Relaxed crystal structures

NaCu4O(PO4)2Cl (P21/c), relaxed in r2SCAN+rVV10:
{"group": "P2_1/c", "cell": {"a": 8.223, "b": 6.382, "c": 16.733, "beta": 109.48}, "sites": [["Na", "4e", 0.3435, 0.0045, 0.326], ["Cu", "2a", 0, 0, 0], ["Cu", "2c", 0, 0, 0.5], ["Cu", "4e", 0.1006, 0.2382, 0.665], ["Cu", "4e", 0.3069, 0.0007, 0.8498], ["Cu", "4e", 0.3266, 0.2505, 0.0562], ["P", "4e", 0.0396, 0.7496, 0.1944], ["P", "4e", 0.3737, 0.7343, 0.5153], ["O", "4e", 0.0247, 0.5583, 0.1372], ["O", "4e", 0.0756, 0.5533, 0.6521], ["O", "4e", 0.0913, 0.2481, 0.5496], ["O", "4e", 0.1373, 0.2212, 0.7879], ["O", "4e", 0.1732, 0.7191, 0.2832], ["O", "4e", 0.2513, 0.5455, 0.5063], ["O", "4e", 0.2802, 0.5601, 0.0162], ["O", "4e", 0.4316, 0.7246, 0.4342], ["O", "4e", 0.4623, 0.2173, 0.9074], ["Cl", "4e", 0.4235, 0.2414, 0.7081]]}

Mn2(PO4)F (C2/c), relaxed in r2SCAN+rVV10:
{"group": "I2/a", "cell": {"a": 12.033, "b": 6.478, "c": 10.071, "beta": 106.23}, "sites": [["Mn", "8f", 0.1951, 0.9848, 0.1897], ["Mn", "8f", 0.0945, 0.1456, 0.4452], ["P", "8f", 0.0745, 0.6564, 0.3811], ["O", "8f", 0.0569, 0.8331, 0.4755], ["O", "8f", 0.9598, 0.6055, 0.2722], ["O", "8f", 0.1667, 0.7152, 0.3084], ["O", "8f", 0.118, 0.4667, 0.4738], ["F", "8f", 0.2643, 0.1556, 0.3719]]}

MnPO3F (P63mc), relaxed in r2SCAN+rVV10:
{"group": "P6_3mc", "cell": {"a": 5.352, "c": 5.822}, "sites": [["Mn", "2a", 0, 0, 0], ["P", "2b", "1/3", "2/3", 0.1895], ["O", "6c", 0.1745, 0.8255, 0.2523], ["F", "2b", "1/3", "2/3", 0.9212]]}

Na2Mn2P3O9N (P213), relaxed in r2SCAN+rVV10:
{"group": "P2_13", "cell": {"a": 9.394}, "sites": [["Na", "4a", 0.0432, 0.0432, 0.0432], ["Na", "4a", 0.7966, 0.7966, 0.7966], ["Mn", "4a", 0.582, 0.582, 0.582], ["Mn", "4a", 0.4, 0.4, 0.4], ["P", "12b", 0.3439, 0.0949, 0.2604], ["O", "12b", 0.2856, 0.9959, 0.3745], ["O", "12b", 0.392, 1.0052, 0.1338], ["O", "12b", 0.4576, 0.1954, 0.3168], ["N", "4a", 0.2032, 0.2032, 0.2032]]}

Li2MnPO3N (Pmn21), relaxed in r2SCAN+rVV10:
{"group": "Pmn2_1", "cell": {"a": 6.267, "b": 5.163, "c": 5.076}, "sites": [["Li", "4b", 0.2506, 0.3281, 0.985], ["Mn", "2a", 0.5, 0.8381, 0.9779], ["P", "2a", 0, 0.8214, -0.0022], ["O", "4b", 0.2005, 0.6832, 0.8703], ["O", "2a", 0, 0.1095, 0.8875], ["N", "2a", 0, 0.811, 0.3057]]}

NiMn2P3O9F3 (P63mc), relaxed in r2SCAN+rVV10:
{"group": "P6_3mc", "cell": {"a": 5.31, "c": 17.1}, "sites": [["Ni", "2a", 0, 0, 0], ["Mn", "2a", 0, 0, 0.1655], ["Mn", "2a", 0, 0, 0.3369], ["O", "6c", 0.1727, 0.8273, 0.0776], ["O", "6c", 0.1735, 0.8265, 0.4234], ["O", "6c", 0.1736, 0.8264, 0.7506], ["P", "2b", "1/3", "2/3", 0.0976], ["P", "2b", "1/3", "2/3", 0.4463], ["P", "2b", "1/3", "2/3", 0.772], ["F", "2b", "1/3", "2/3", 0.1891], ["F", "2b", "1/3", "2/3", 0.5368], ["F", "2b", "1/3", "2/3", 0.8633]]}

MnPO3F (P-3m1), relaxed in r2SCAN+rVV10:
{"group": "P-3m1", "cell": {"a": 5.341, "c": 5.894}, "sites": [["Mn", "1a", 0, 0, 0], ["Mn", "1b", 0, 0, 0.5], ["P", "2d", "1/3", "2/3", 0.3023], ["F", "2d", "1/3", "2/3", 0.5693], ["O", "6i", 0.1739, 0.8261, 0.2438]]}

NiMn2P3O9F3 (P-3m1), relaxed in r2SCAN+rVV10:
{"group": "P-3m1", "cell": {"a": 5.284, "c": 17.461}, "sites": [["Mn", "1a", 0, 0, 0], ["Mn", "2c", 0, 0, 0.1721], ["Ni", "2c", 0, 0, 0.3362], ["Mn", "1b", 0, 0, 0.5], ["O", "6i", 0.1725, 0.8275, 0.0839], ["O", "6i", 0.1717, 0.8283, 0.4113], ["O", "6i", 0.1716, 0.8284, 0.7389], ["P", "2d", "1/3", "2/3", 0.1037], ["P", "2d", "1/3", "2/3", 0.4297], ["P", "2d", "1/3", "2/3", 0.7572], ["F", "2d", "1/3", "2/3", 0.1939], ["F", "2d", "1/3", "2/3", 0.52], ["F", "2d", "1/3", "2/3", 0.8475]]}

NiMn2P3O9F3 (Cmc21), relaxed in r2SCAN+rVV10:
{"group": "Cmc2_1", "cell": {"a": 5.298, "b": 8.311, "c": 19.071}, "sites": [["Ni", "4a", 0, 0.0141, 0.994], ["Mn", "4a", 0, -0.0263, 0.1579], ["Mn", "4a", 0, 0.0175, 0.3297], ["P", "4a", 0, 0.3669, 0.0654], ["P", "4a", 0, 0.6207, 0.2363], ["P", "4a", 0, 0.369, 0.4084], ["O", "8b", 0.2402, 0.4681, 0.0709], ["O", "8b", 0.2406, 0.5215, 0.2429], ["O", "8b", 0.2403, 0.4693, 0.4149], ["O", "4a", 0, 0.2477, 0.0074], ["O", "4a", 0, 0.7323, 0.1752], ["O", "4a", 0, 0.2597, 0.3466], ["F", "4a", 0, 0.2695, 0.1372], ["F", "4a", 0, 0.7269, 0.3056], ["F", "4a", 0, 0.2587, 0.4764]]}

NiMn2P3O9F3 (P212121), relaxed in r2SCAN+rVV10:
{"group": "P2_12_12_1", "cell": {"a": 8.995, "b": 19.492, "c": 4.842}, "sites": [["Ni", "4a", 0.007, 0.0022, 0.2638], ["Mn", "4a", -0.0118, 0.1667, 0.2354], ["Mn", "4a", 0.0079, 0.3383, 0.2752], ["P", "4a", 0.1846, 0.0748, 0.7658], ["O", "4a", 0.1291, 0.0808, 0.0622], ["O", "4a", 0.3525, 0.0795, 0.719], ["O", "4a", 0.1123, 0.0185, 0.6081], ["F", "4a", 0.1319, 0.1453, 0.6285], ["P", "4a", 0.8101, 0.2461, 0.7342], ["O", "4a", 0.8669, 0.255, 0.4418], ["O", "4a", 0.6427, 0.2517, 0.7768], ["O", "4a", 0.8758, 0.1858, 0.8797], ["F", "4a", 0.8669, 0.3134, 0.8898], ["P", "4a", 0.1852, 0.4165, 0.7701], ["O", "4a", 0.1304, 0.4265, 0.0644], ["O", "4a", 0.3522, 0.4221, 0.7181], ["O", "4a", 0.1203, 0.3546, 0.6334], ["F", "4a", 0.123, 0.4816, 0.6079]]}
